Relaxed structures from a DFT study of the reaction Si3H8(g) → Si2H5* + SiH3* (dissociative adsorption) at two bonded surface atoms (bare Si and bare Si) on otherwise H-covered Si(110)

They can include metastable forms and reference structures, such as a clean host or a free molecule. Learned potentials proposed many of the starting structures, and made any amorphous part.

A slab (H30Si63), relaxed in r2SCAN+rVV10 with the first 24 atoms held:
93
Lattice="11.5311 0 0 0 10.8716 0 0 0 27.5" pbc="T T F"
H 0 0.499 6
H 3.844 0.499 6
H 7.687 0.499 6
H 1.922 3.578 6
H 5.766 3.578 6
H 9.609 3.578 6
H 0 5.934 6
H 3.844 5.934 6
H 7.687 5.934 6
H 1.922 9.014 6
H 5.766 9.014 6
H 9.609 9.014 6
Si 0 1.359 7.217
Si 3.844 1.359 7.217
Si 7.687 1.359 7.217
Si 1.922 2.718 7.217
Si 5.766 2.718 7.217
Si 9.609 2.718 7.217
Si 0 6.795 7.217
Si 3.844 6.795 7.217
Si 7.687 6.795 7.217
Si 1.922 8.154 7.217
Si 5.766 8.154 7.217
Si 9.609 8.154 7.217
Si 0 -0.001 9.13
Si 3.843 0.003 9.134
Si 1.922 4.074 9.131
Si 5.766 4.08 9.129
Si 9.611 4.079 9.129
Si 0.004 5.437 9.132
Si 3.841 5.434 9.127
Si 7.689 5.435 9.13
Si 1.923 9.516 9.129
Si 5.762 9.515 9.129
Si 9.609 9.514 9.13
Si 7.686 10.869 9.127
Si 0.005 1.356 11.05
Si 7.687 1.358 11.046
Si 1.927 2.715 11.05
Si 5.756 2.705 11.043
Si 9.612 2.713 11.043
Si 3.839 6.803 11.036
Si 7.683 6.798 11.047
Si 9.611 8.15 11.047
Si 3.839 1.341 11.07
Si 0.006 6.797 11.052
Si 1.923 8.169 11.055
Si 5.761 8.158 11.051
Si 3.818 5.442 12.949
Si 7.69 10.847 12.95
Si 0.01 0.003 12.975
Si 3.863 0.052 13.041
Si 1.919 4.054 12.981
Si 5.752 4.107 12.954
Si 9.613 4.077 12.955
Si 0.009 5.43 12.966
Si 7.696 5.435 12.966
Si 1.948 9.534 12.977
Si 5.749 9.515 12.972
Si 9.625 9.508 12.966
Si 5.596 2.447 14.605
Si 7.675 1.369 14.849
Si 0.017 1.385 14.877
Si 2.002 2.653 14.865
Si 9.608 2.713 14.862
Si 0.007 6.799 14.875
Si 3.837 6.809 14.857
Si 7.692 6.804 14.872
Si 5.767 8.143 14.884
Si 9.617 8.142 14.877
Si 1.919 8.156 14.881
Si 3.784 1.118 15.164
H 5.6 3.673 15.954
H 3.824 5.9 16.047
H 7.624 0.507 16.07
H 11.519 0.504 16.087
H 1.954 3.55 16.069
H 9.594 3.59 16.073
H 0.009 5.931 16.093
H 7.704 5.916 16.079
H 1.918 9.003 16.112
H 5.771 9.003 16.107
H 9.608 9.015 16.092
H 7.484 3.489 17.422
Si 6 3.542 17.458
H 5.726 6.73 17.847
H 5.631 0.37 17.96
Si 5.088 1.644 18.477
H 3.61 1.687 18.452
Si 5.26 5.498 18.525
H 3.782 5.484 18.63
H 5.537 1.823 19.89
H 5.844 5.434 19.891

A slab (H30Si63), relaxed in r2SCAN+rVV10 with the first 24 atoms held:
93
Lattice="11.5311 0 0 0 10.8716 0 0 0 27.5" pbc="T T F"
H 0 0.499 6
H 3.844 0.499 6
H 7.687 0.499 6
H 1.922 3.578 6
H 5.766 3.578 6
H 9.609 3.578 6
H 0 5.934 6
H 3.844 5.934 6
H 7.687 5.934 6
H 1.922 9.014 6
H 5.766 9.014 6
H 9.609 9.014 6
Si 0 1.359 7.217
Si 3.844 1.359 7.217
Si 7.687 1.359 7.217
Si 1.922 2.718 7.217
Si 5.766 2.718 7.217
Si 9.609 2.718 7.217
Si 0 6.795 7.217
Si 3.844 6.795 7.217
Si 7.687 6.795 7.217
Si 1.922 8.154 7.217
Si 5.766 8.154 7.217
Si 9.609 8.154 7.217
Si 3.843 0.006 9.139
Si 1.924 4.073 9.129
Si 5.764 4.079 9.133
Si 9.612 4.081 9.129
Si 0.006 5.436 9.131
Si 3.841 5.435 9.13
Si 7.686 5.434 9.128
Si 1.925 9.515 9.13
Si 5.76 9.514 9.13
Si 9.61 9.514 9.128
Si 0.001 10.87 9.129
Si 7.684 10.868 9.123
Si 0.005 1.357 11.047
Si 7.688 1.361 11.035
Si 1.929 2.716 11.048
Si 9.613 2.714 11.041
Si 0.009 6.797 11.049
Si 3.839 6.798 11.046
Si 7.68 6.799 11.042
Si 9.613 8.142 11.038
Si 3.84 1.341 11.081
Si 5.755 2.708 11.051
Si 1.927 8.169 11.059
Si 5.756 8.158 11.051
Si 7.695 10.833 12.919
Si 0.004 -0.001 12.967
Si 1.917 4.055 12.977
Si 5.753 4.105 12.97
Si 9.612 4.08 12.955
Si 0.008 5.432 12.965
Si 3.819 5.442 12.968
Si 7.694 5.435 12.958
Si 1.946 9.538 12.98
Si 5.747 9.518 12.971
Si 9.627 9.497 12.954
Si 3.86 0.058 13.063
Si 5.622 2.44 14.626
Si 7.692 1.337 14.813
Si 0.006 1.376 14.868
Si 1.98 2.655 14.86
Si 9.599 2.708 14.856
Si 0.008 6.799 14.874
Si 3.84 6.824 14.871
Si 7.693 6.804 14.859
Si 5.774 8.15 14.882
Si 9.618 8.141 14.872
Si 1.916 8.163 14.884
Si 3.78 1.141 15.191
H 7.673 0.458 16.02
H 5.987 3.509 16.038
H 1.869 3.562 16.048
H 11.509 0.498 16.079
H 9.55 3.565 16.082
H 0.006 5.93 16.092
H 3.838 5.948 16.083
H 7.708 5.9 16.054
H 1.907 9.014 16.112
H 5.791 9.008 16.106
H 9.606 9.017 16.085
H 3.868 3.835 17.123
Si 5.277 3.501 17.433
H 6.108 0.388 17.687
H 5.999 6.584 18.002
Si 5.455 1.423 18.514
H 7.779 5.045 18.644
Si 6.313 5.261 18.594
H 4.094 1.008 18.924
H 6.269 1.654 19.74
H 5.769 5.202 19.978

A slab (H30Si63), relaxed in r2SCAN+rVV10 with the first 24 atoms held:
93
Lattice="11.5311 0 0 0 10.8716 0 0 0 27.5" pbc="T T F"
H 0 0.499 6
H 3.844 0.499 6
H 7.687 0.499 6
H 1.922 3.578 6
H 5.766 3.578 6
H 9.609 3.578 6
H 0 5.934 6
H 3.844 5.934 6
H 7.687 5.934 6
H 1.922 9.014 6
H 5.766 9.014 6
H 9.609 9.014 6
Si 0 1.359 7.217
Si 3.844 1.359 7.217
Si 7.687 1.359 7.217
Si 1.922 2.718 7.217
Si 5.766 2.718 7.217
Si 9.609 2.718 7.217
Si 0 6.795 7.217
Si 3.844 6.795 7.217
Si 7.687 6.795 7.217
Si 1.922 8.154 7.217
Si 5.766 8.154 7.217
Si 9.609 8.154 7.217
Si 3.842 0.004 9.136
Si 1.922 4.072 9.131
Si 5.766 4.081 9.131
Si 9.612 4.08 9.127
Si 0.006 5.438 9.133
Si 3.84 5.434 9.125
Si 7.688 5.436 9.132
Si 1.922 9.516 9.13
Si 5.761 9.515 9.129
Si 9.609 9.512 9.13
Si 0 10.87 9.13
Si 7.685 10.867 9.124
Si 7.687 1.356 11.04
Si 5.756 2.704 11.045
Si 9.612 2.71 11.036
Si 3.837 6.803 11.032
Si 7.681 6.798 11.049
Si 9.612 8.147 11.046
Si 5.759 8.158 11.049
Si 3.84 1.341 11.075
Si 0.005 1.354 11.051
Si 1.927 2.713 11.05
Si 0.009 6.798 11.054
Si 1.925 8.174 11.061
Si 9.608 4.075 12.945
Si 3.815 5.44 12.94
Si 7.693 10.837 12.936
Si 0.009 0.005 12.981
Si 1.917 4.051 12.981
Si 5.747 4.104 12.963
Si 0.006 5.426 12.966
Si 7.691 5.432 12.967
Si 1.951 9.541 12.988
Si 5.749 9.514 12.972
Si 9.629 9.502 12.966
Si 3.872 0.063 13.057
Si 5.595 2.433 14.603
Si 7.668 1.352 14.834
Si 9.594 2.708 14.847
Si 3.837 6.806 14.844
Si 0.012 1.39 14.883
Si 1.999 2.657 14.872
Si 0.004 6.793 14.876
Si 7.689 6.799 14.875
Si 5.766 8.139 14.881
Si 9.615 8.137 14.88
Si 1.918 8.151 14.885
Si 3.784 1.122 15.201
H 7.615 0.48 16.046
H 9.561 3.609 16.041
H 3.826 5.878 16.018
H 11.508 0.509 16.093
H 1.941 3.561 16.068
H 5.828 3.703 16.056
H 0.006 5.925 16.094
H 7.695 5.914 16.086
H 1.919 8.99 16.121
H 5.766 8.998 16.103
H 9.608 9.012 16.093
Si 5.8 3.639 17.604
H 4.891 2.502 17.898
H 5.603 6.818 17.876
H 8.581 2.025 18.012
H 8.785 4.426 18.378
Si 7.912 3.239 18.535
Si 4.984 5.639 18.525
H 3.507 5.723 18.478
H 5.419 5.593 19.948
H 7.619 3.047 19.981
